Relaxed structures: P-6m2 WC(10-11) on P63/mmc Co(10-11)

3 cells of WC(10-11) on 3 of Co(10-11), with [01-1-1] along [1-10-1]; the film is strained by +4.1% and −2.4% in the plane and −0.4% along its normal. The learned potential PET-MAD placed the film on the substrate, for up to three pairs of terminations. DFT then relaxed up to 6 Å on each side of the interface, with the rest of the substrate held and the rest of the film rigid, and the same atoms of each slab alone.

The interface (21 C, 42 Co and 21 W atoms), relaxed in r2SCAN+rVV10:
84
Lattice="-3.6994 -4.5369 0 3.6994 -4.5369 0 0 0 38.4" pbc="T T F"
Co -1.233 -5.485 6.65
Co 1.233 -5.485 6.65
Co 0 -0.949 6.65
Co 0 -7.586 6.964
Co -1.233 -3.049 6.964
Co 1.233 -3.049 6.964
Co -2.466 -4.48 8.534
Co 0 -4.48 8.534
Co 2.466 -4.48 8.534
Co -1.233 -6.581 8.849
Co 1.233 -6.581 8.849
Co 0 -2.044 8.849
Co 0 -8.011 10.419
Co -1.233 -3.474 10.419
Co 1.233 -3.474 10.419
Co -2.466 -5.575 10.733
Co 0 -5.575 10.733
Co 2.466 -5.575 10.733
Co -1.233 -7.006 12.303
Co 1.233 -7.006 12.303
Co 0 -2.469 12.303
Co -1.233 -4.57 12.617
Co 1.233 -4.57 12.617
Co 0 -0.033 12.617
Co 0.034 -6.016 14.15
Co -2.455 -6.035 14.159
Co 2.46 -6.032 14.216
Co -2.421 -3.601 14.506
Co 0.07 -3.58 14.54
Co 2.48 -3.628 14.524
Co -1.164 -5.018 15.924
Co 0.02 -0.552 16.001
Co 1.248 -5.064 16.247
Co 0.08 -7.177 16.295
Co -1.1 -2.607 16.531
Co 1.298 -2.615 16.455
Co -2.361 -4.201 17.724
Co -0.987 -5.993 18.03
Co 2.663 -4.032 17.982
Co 0.302 -3.988 18.355
Co 1.122 -6.648 18.471
Co 0.17 -1.554 18.471
W -1.543 -7.057 20.174
W 2.163 -5.412 20.244
W -1.562 -4.018 20.158
C 0.63 -6.982 20.475
C 0.544 -3.984 20.479
C 0.603 -1.01 20.475
W 0.089 -8.527 22.029
W 0.075 -5.506 22.033
W 0.072 -2.492 22.034
C -1.494 -7.027 22.359
C 2.208 -5.502 22.386
C -1.493 -4.008 22.354
W -2.005 -5.516 23.913
W 1.697 -4 23.918
W -2.006 -2.49 23.916
C 0.131 -8.539 24.232
C 0.129 -5.517 24.236
C 0.127 -2.493 24.233
W -0.388 -7.029 25.785
W -0.388 -4.005 25.785
W -0.388 -0.98 25.785
C -1.957 -5.514 26.109
C 1.743 -4.002 26.109
C -1.957 -2.489 26.109
W 1.233 -5.516 27.669
W -2.466 -4.004 27.669
W 1.233 -2.491 27.669
C -0.335 -7.027 27.985
C -0.335 -4.002 27.985
C -0.335 -0.977 27.985
W -0.848 -5.514 29.566
W 2.851 -4.002 29.566
W -0.848 -2.49 29.566
C 1.273 -5.514 29.866
C -2.426 -4.002 29.866
C 1.273 -2.49 29.866
W 0.72 -7.025 31.42
W 0.72 -4.001 31.42
W 0.72 -0.976 31.42
C -0.767 -5.51 31.709
C 2.932 -3.998 31.709
C -0.767 -2.485 31.709

The strained slab of P-6m2 WC(10-11) alone (21 C and 21 W atoms), relaxed in r2SCAN+rVV10:
42
Lattice="-3.6994 -4.5369 0 3.6994 -4.5369 0 0 0 25.6" pbc="T T F"
W -1.438 -7.149 7.083
W 2.261 -5.637 7.083
W -1.438 -4.125 7.083
C 0.715 -7.149 7.286
C 0.715 -4.125 7.286
C 0.715 -1.1 7.286
W 0.19 -8.662 8.865
W 0.19 -5.637 8.865
W 0.191 -2.612 8.865
C -1.382 -7.149 9.17
C 2.317 -5.637 9.17
C -1.382 -4.125 9.17
W -1.899 -5.637 10.74
W 1.8 -4.125 10.74
W -1.899 -2.612 10.74
C 0.235 -8.661 11.058
C 0.235 -5.637 11.058
C 0.235 -2.612 11.058
W -0.283 -7.15 12.611
W -0.283 -4.125 12.611
W -0.283 -1.1 12.611
C -1.851 -5.635 12.935
C 1.848 -4.122 12.935
C -1.851 -2.61 12.935
W 1.339 -5.636 14.495
W -2.361 -4.124 14.495
W 1.339 -2.612 14.495
C -0.229 -7.147 14.811
C -0.229 -4.122 14.811
C -0.229 -1.098 14.811
W -0.743 -5.635 16.392
W 2.957 -4.122 16.392
W -0.743 -2.61 16.392
C 1.379 -5.635 16.692
C -2.32 -4.122 16.692
C 1.379 -2.61 16.692
W 0.826 -7.146 18.246
W 0.826 -4.121 18.246
W 0.826 -1.097 18.246
C -0.662 -5.63 18.534
C 3.038 -4.118 18.534
C -0.662 -2.606 18.534
